Relaxed surfaces of PtSe (R-3m)

Miller indices refer to the conventional cell with roughly a = 3.7 Å, c = 18.8 Å. A slab's termination, or an adsorbate's site, needn't be the most stable one. Unless it was free, the lattice is the bulk crystal's, which may come from another functional.

A (0001) slab with O added as an adsorbate (OPt12Se12), relaxed in RPBE with the first 15 atoms held:
25
Lattice="0 6.4835 0 -5.6148 3.2417 0 0 0 24.6368" pbc="T T F"
Se 0 0 4.823
Se -1.872 3.242 4.823
Se -3.743 6.483 4.823
Pt -3.743 2.161 5.987
Pt 0 2.161 5.987
Pt -1.872 5.403 5.987
Pt -1.872 1.081 7.67
Pt -3.743 4.322 7.67
Pt 0 4.322 7.67
Se 0 0 8.836
Se -1.872 3.242 8.836
Se -3.743 6.483 8.836
Se -3.743 2.161 13.301
Se 0 2.161 13.301
Se -1.872 5.403 13.301
Pt -3.737 4.327 14.463
Pt -0.007 4.326 14.464
Pt -1.872 7.556 14.463
Pt -1.873 3.209 16.142
Pt -5.587 3.259 16.142
Pt -3.773 6.501 16.144
Se -3.744 2.163 17.339
Se -0.003 2.161 17.339
Se -1.871 5.403 17.26
O -1.874 5.404 18.921

A (0001) slab with O added as an adsorbate (OPt12Se12), relaxed in RPBE with the first 15 atoms held:
25
Lattice="0 6.4835 0 -5.6148 3.2417 0 0 0 24.6368" pbc="T T F"
Se 0 0 4.823
Se -1.872 3.242 4.823
Se -3.743 6.483 4.823
Pt -3.743 2.161 5.987
Pt 0 2.161 5.987
Pt -1.872 5.403 5.987
Pt -1.872 1.081 7.67
Pt -3.743 4.322 7.67
Pt 0 4.322 7.67
Se 0 0 8.836
Se -1.872 3.242 8.836
Se -3.743 6.483 8.836
Se -3.743 2.161 13.301
Se 0 2.161 13.301
Se -1.872 5.403 13.301
Pt -3.754 4.316 14.448
Pt -1.872 1.088 14.47
Pt -5.609 7.56 14.47
Pt -5.531 3.29 16.13
Pt -1.891 3.272 16.141
Pt -3.727 6.452 16.141
Se -0.046 2.197 17.286
Se -3.735 8.587 17.286
Se -2.447 5.071 17.751
O -0.993 5.91 18.094
